Relaxed crystal structures

Ni2HfO5 (R-3m), relaxed in r2SCAN+U:
{"group": "R-3m", "cell": {"a": 3.149, "c": 33.072}, "sites": [["Ni", "6c", "-1/3", "1/3", 0.129], ["Hf", "3a", 0, 0, 0], ["O", "3b", 0, 0, 0.5], ["O", "6c", "-1/3", "1/3", 0.225], ["O", "6c", "1/3", "-1/3", 0.3032]]}

Ni2HfO5 (Pbam), relaxed in r2SCAN+U:
{"group": "Pbam", "cell": {"a": 6.665, "b": 8.223, "c": 5.703}, "sites": [["Hf", "4g", 0.1163, 0.1693, 0], ["Ni", "4f", 0, 0.5, 0.2497], ["Ni", "4h", 0.4114, 0.3437, 0.5], ["O", "4e", 0, 0, 0.2388], ["O", "4g", 0.1655, 0.4329, 0], ["O", "4h", 0.1417, 0.4164, 0.5], ["O", "8i", 0.3742, 0.201, 0.2259]]}

Ni2HfO5 (P1), relaxed in r2SCAN+U:
{"group": "P1", "cell": {"a": 4.937, "b": 5.734, "c": 7.13, "alpha": 110.08, "beta": 92.09, "gamma": 114.59}, "sites": [["Ni", "1a", 0, 0, 0], ["Ni", "1a", 0.0072, 0.003, 0.5037], ["Ni", "1a", 0.3724, 0.7459, 0.2726], ["Ni", "1a", 0.38, 0.7648, 0.7796], ["Hf", "1a", 0.6418, 0.2835, 0.2468], ["Hf", "1a", 0.6443, 0.2859, 0.7484], ["O", "1a", 0.023, 0.3544, 0.1366], ["O", "1a", 0.1899, 0.0003, 0.2398], ["O", "1a", 0.2602, 0.8426, 0.5493], ["O", "1a", 0.3305, 0.3652, 0.6452], ["O", "1a", 0.4026, 0.1694, 0.9573], ["O", "1a", 0.596, 0.8301, 0.0369], ["O", "1a", 0.6816, 0.6566, 0.3585], ["O", "1a", 0.7546, 0.1646, 0.463], ["O", "1a", 0.7966, 0.9809, 0.7597], ["O", "1a", 0.9965, 0.6593, 0.8544]]}

Ni2HfO5 (P-1), relaxed in r2SCAN+U:
{"group": "P-1", "cell": {"a": 5.596, "b": 5.906, "c": 6.029, "alpha": 76.08, "beta": 81.41, "gamma": 75.28}, "sites": [["Ni", "1a", 0, 0, 0], ["Ni", "1c", 0, 0.5, 0], ["Hf", "2i", 0.7523, 0.2133, 0.4106], ["Ni", "2i", 0.7836, 0.7029, 0.3987], ["O", "2i", 0.2216, 0.2106, 0.9418], ["O", "2i", 0.2216, 0.7121, 0.9422], ["O", "2i", 0.0295, 0.9181, 0.3142], ["O", "2i", 0.0252, 0.4145, 0.3155], ["O", "1f", 0.5, 0, 0.5], ["O", "1h", 0.5, 0.5, 0.5]]}

Ni2HfO5 (Cmcm), relaxed in r2SCAN+U:
{"group": "Cmcm", "cell": {"a": 3.891, "b": 9.489, "c": 9.961}, "sites": [["Hf", "4c", 0, 0.199, 0.25], ["Ni", "8f", 0, 0.1421, 0.5512], ["O", "4c", 0, 0.7709, 0.25], ["O", "8f", 0, 0.0423, 0.1184], ["O", "8f", 0, 0.3127, 0.057]]}

Ni2HfO5 (P21/c), relaxed in r2SCAN+U:
{"group": "P2_1/c", "cell": {"a": 12.229, "b": 5.369, "c": 5.169, "beta": 89.93}, "sites": [["Ni", "4e", 0.0005, 0.3713, 0.2466], ["Ni", "4e", 0.2029, 0.5868, 0.4255], ["Hf", "4e", 0.4088, 0.0538, 0.2455], ["O", "4e", 0.0848, 0.1151, 0.0829], ["O", "4e", 0.0885, 0.6227, 0.1194], ["O", "4e", 0.3251, 0.3498, 0.4035], ["O", "4e", 0.2711, 0.8339, 0.241], ["O", "4e", 0.4797, 0.7607, 0.4863]]}

Ni2HfO5 (Pnnm), relaxed in r2SCAN+U:
{"group": "Pnnm", "cell": {"a": 6.18, "b": 8.541, "c": 5.776}, "sites": [["Hf", "4g", 0.0749, 0.1736, 0], ["Ni", "4f", 0, 0.5, 0.2556], ["Ni", "4g", 0.4625, 0.3485, 0], ["O", "4e", 0, 0, 0.238], ["O", "4g", 0.16, 0.4194, 0], ["O", "4g", 0.1772, 0.4489, 0.5], ["O", "8h", 0.3682, 0.1991, 0.2455]]}

Ni2HfO5 (P21/c), relaxed in r2SCAN+U:
{"group": "P2_1/c", "cell": {"a": 22.74, "b": 5.821, "c": 5.195, "beta": 94.64}, "sites": [["Ni", "4e", 0, 0.1249, 0.2509], ["Ni", "4e", 0.1074, 0.1268, 0.6293], ["Ni", "4e", 0.1074, 0.622, 0.6115], ["Ni", "4e", 0.4199, 0.6043, 0.061], ["Hf", "4e", 0.2213, 0.569, 0.9925], ["Hf", "4e", 0.3278, 0.0797, 0.0367], ["O", "4e", 0.0531, 0.6288, 0.9395], ["O", "4e", 0.0534, 0.1217, 0.9403], ["O", "4e", 0.153, 0.1163, 0.3133], ["O", "4e", 0.1604, 0.6441, 0.2816], ["O", "4e", 0.2628, 0.6412, 0.6697], ["O", "4e", 0.2723, 0.1484, 0.6981], ["O", "4e", 0.3691, 0.1339, 0.3902], ["O", "4e", 0.3811, 0.6428, 0.3786], ["O", "4e", 0.4712, 0.1524, 0.7149], ["O", "4e", 0.4729, 0.6283, 0.7494]]}

Ni2HfO5 (Pbam), relaxed in HSE06:
{"group": "Pbam", "cell": {"a": 6.694, "b": 8.213, "c": 5.668}, "sites": [["Hf", "4g", 0.1181, 0.1691, 0], ["Ni", "4f", 0, 0.5, 0.25], ["Ni", "4h", 0.4093, 0.3447, 0.5], ["O", "4e", 0, 0, 0.2379], ["O", "4g", 0.1631, 0.4335, 0], ["O", "4h", 0.1412, 0.4199, 0.5], ["O", "8i", 0.3764, 0.2, 0.2263]]}

Ni2HfO5 (Pnnm), relaxed in HSE06:
{"group": "Pnnm", "cell": {"a": 6.405, "b": 16.132, "c": 3.022}, "sites": [["Ni", "4g", 0.1767, 0.0935, 0], ["Ni", "4g", 0.1984, 0.4137, 0], ["Hf", "4g", 0.4094, 0.256, 0], ["O", "4g", 0.0924, 0.2982, 0], ["O", "4g", 0.1089, 0.854, 0], ["O", "4g", 0.2767, 0.6828, 0], ["O", "4g", 0.3914, 0.5131, 0], ["O", "4g", 0.497, 0.9548, 0]]}
